Relaxed structures: Im-3m Cs(110) on R-3m B(11-20)

4 cells of Cs(110) on 3 of B(11-20), with [1-10] along [1-102]; the film is strained by +1.5% and −2.7% in the plane and +0.0% along its normal. The learned potential PET-MAD placed the film on the substrate, for up to three pairs of terminations. DFT then relaxed up to 6 Å on each side of the interface, with the rest of the substrate held and the rest of the film rigid, and the same atoms of each slab alone.

The strained slab of Im-3m Cs(110) alone (Cs12), relaxed in r2SCAN+rVV10:
12
Lattice="5.3161 7.0191 0 -9.796 7.0191 0 0 0 22.4" pbc="T T F"
Cs 3.161 8.011 6.836
Cs -1.756 11.495 6.819
Cs -1.941 6.213 6.875
Cs -6.815 9.749 6.879
Cs 0.474 4.527 11.232
Cs -4.424 8.037 11.232
Cs 0.683 9.792 11.232
Cs -4.215 13.301 11.232
Cs -1.974 6.281 15.581
Cs 3.133 8.036 15.581
Cs -6.872 9.79 15.581
Cs -1.765 11.545 15.581
